Relaxed structures from a DFT study of TiCl3 adsorbed on Al-terminated γ-TiAl(110)

They can include metastable forms and reference structures, such as a clean host or a free molecule. Learned potentials proposed many of the starting structures, and made any amorphous part.

A slab (Al48Cl3Ti37, net moment 0.2 μB), relaxed in rev-vdW-DF2 with the first 48 atoms held:
88
Lattice="12.1905 0 0 -4.0635 11.2331 0 0 0 25" pbc="T T F"
Al 0 1.404 6
Al 4.064 1.404 6
Al 8.127 1.404 6
Al 0 4.212 6
Al 4.064 4.212 6
Al 8.127 4.212 6
Al 0 7.021 6
Al 4.064 7.021 6
Al 8.127 7.021 6
Al 0 9.829 6
Al 4.064 9.829 6
Al 8.127 9.829 6
Ti 2.032 0 7.404
Ti 6.095 0 7.404
Ti 10.159 0 7.404
Ti 2.032 2.808 7.404
Ti 6.095 2.808 7.404
Ti 10.159 2.808 7.404
Ti -2.032 5.617 7.404
Ti 2.032 5.617 7.404
Ti 6.095 5.617 7.404
Ti -2.032 8.425 7.404
Ti 2.032 8.425 7.404
Ti 6.095 8.425 7.404
Al 0 1.404 8.808
Al 4.064 1.404 8.808
Al 8.127 1.404 8.808
Al 0 4.212 8.808
Al 4.064 4.212 8.808
Al 8.127 4.212 8.808
Al 0 7.021 8.808
Al 4.064 7.021 8.808
Al 8.127 7.021 8.808
Al 0 9.829 8.808
Al 4.064 9.829 8.808
Al 8.127 9.829 8.808
Ti 2.032 0 10.212
Ti 6.095 0 10.212
Ti 10.159 0 10.212
Ti 2.032 2.808 10.212
Ti 6.095 2.808 10.212
Ti 10.159 2.808 10.212
Ti -2.032 5.617 10.212
Ti 2.032 5.617 10.212
Ti 6.095 5.617 10.212
Ti -2.032 8.425 10.212
Ti 2.032 8.425 10.212
Ti 6.095 8.425 10.212
Al -0.002 1.419 11.648
Al 4.071 1.391 11.624
Al 8.124 1.406 11.635
Al -0.007 4.202 11.649
Al 4.076 4.225 11.621
Al 8.122 4.206 11.629
Al -0.006 7.007 11.633
Al 4.067 7.026 11.632
Al 8.13 7.024 11.623
Al -0.003 9.825 11.632
Al 4.065 9.829 11.627
Al 8.128 9.842 11.633
Ti 2.127 2.81 13.034
Ti 6.065 2.807 13.024
Ti 2.048 5.604 13.043
Ti 6.113 5.628 13.044
Ti -2.028 8.414 13.034
Ti 2.018 8.413 13.039
Ti 6.106 8.449 13.035
Ti 2.043 11.225 13.048
Ti 2.029 0.018 13.056
Ti 10.162 0.034 13.078
Ti 10.149 5.585 13.059
Ti 10.089 2.795 13.162
Al 4.077 7.024 14.35
Al 8.113 7.049 14.333
Al 4.048 9.803 14.335
Al 4.084 1.391 14.385
Al 0.054 4.206 14.359
Al 4.095 4.226 14.376
Al 8.033 4.245 14.443
Al -0.003 7.004 14.363
Al -0.002 9.826 14.359
Al 8.139 9.838 14.353
Al 0.097 1.426 14.47
Al 8.014 1.375 14.497
Ti 10.089 2.782 15.832
Cl 8.522 1.197 16.802
Cl -0.245 1.644 16.834
Cl 8.891 4.564 16.767

A slab (Al48Cl3Ti37), relaxed in rev-vdW-DF2 with the first 48 atoms held:
88
Lattice="12.1905 0 0 -4.0635 11.2331 0 0 0 25" pbc="T T F"
Al 0 1.404 6
Al 4.064 1.404 6
Al 8.127 1.404 6
Al 0 4.212 6
Al 4.064 4.212 6
Al 8.127 4.212 6
Al 0 7.021 6
Al 4.064 7.021 6
Al 8.127 7.021 6
Al 0 9.829 6
Al 4.064 9.829 6
Al 8.127 9.829 6
Ti 2.032 0 7.404
Ti 6.095 0 7.404
Ti 10.159 0 7.404
Ti 2.032 2.808 7.404
Ti 6.095 2.808 7.404
Ti 10.159 2.808 7.404
Ti -2.032 5.617 7.404
Ti 2.032 5.617 7.404
Ti 6.095 5.617 7.404
Ti -2.032 8.425 7.404
Ti 2.032 8.425 7.404
Ti 6.095 8.425 7.404
Al 0 1.404 8.808
Al 4.064 1.404 8.808
Al 8.127 1.404 8.808
Al 0 4.212 8.808
Al 4.064 4.212 8.808
Al 8.127 4.212 8.808
Al 0 7.021 8.808
Al 4.064 7.021 8.808
Al 8.127 7.021 8.808
Al 0 9.829 8.808
Al 4.064 9.829 8.808
Al 8.127 9.829 8.808
Ti 2.032 0 10.212
Ti 6.095 0 10.212
Ti 10.159 0 10.212
Ti 2.032 2.808 10.212
Ti 6.095 2.808 10.212
Ti 10.159 2.808 10.212
Ti -2.032 5.617 10.212
Ti 2.032 5.617 10.212
Ti 6.095 5.617 10.212
Ti -2.032 8.425 10.212
Ti 2.032 8.425 10.212
Ti 6.095 8.425 10.212
Al -0.001 1.416 11.635
Al 4.063 1.396 11.63
Al 8.128 1.403 11.622
Al -0.005 4.22 11.649
Al 4.074 4.2 11.62
Al 8.123 4.219 11.628
Al -0.005 7.005 11.647
Al 4.072 7.033 11.623
Al 8.125 7.019 11.635
Al -0.006 9.815 11.634
Al 4.066 9.829 11.632
Al 8.131 9.833 11.627
Ti 10.16 0.02 13.034
Ti 2.055 2.815 13.041
Ti 6.105 2.798 13.042
Ti 2.126 5.615 13.03
Ti 6.064 5.617 13.024
Ti 6.113 8.431 13.045
Ti -2.027 11.222 13.046
Ti 2.027 11.218 13.028
Ti 10.149 2.841 13.062
Ti -2.032 8.395 13.08
Ti 2.027 8.403 13.057
Ti 10.09 5.627 13.165
Al 8.103 1.375 14.331
Al 8.111 9.86 14.339
Al 0.007 1.422 14.359
Al 4.076 1.396 14.354
Al 0.061 4.213 14.353
Al 4.092 4.2 14.375
Al 8.03 4.18 14.442
Al 4.086 7.033 14.383
Al 0.003 9.821 14.357
Al 4.071 9.823 14.352
Al 0.093 6.995 14.469
Al 8.013 7.048 14.491
Ti 10.087 5.633 15.83
Cl 8.88 3.856 16.762
Cl -0.239 6.745 16.837
Cl 8.531 7.219 16.796
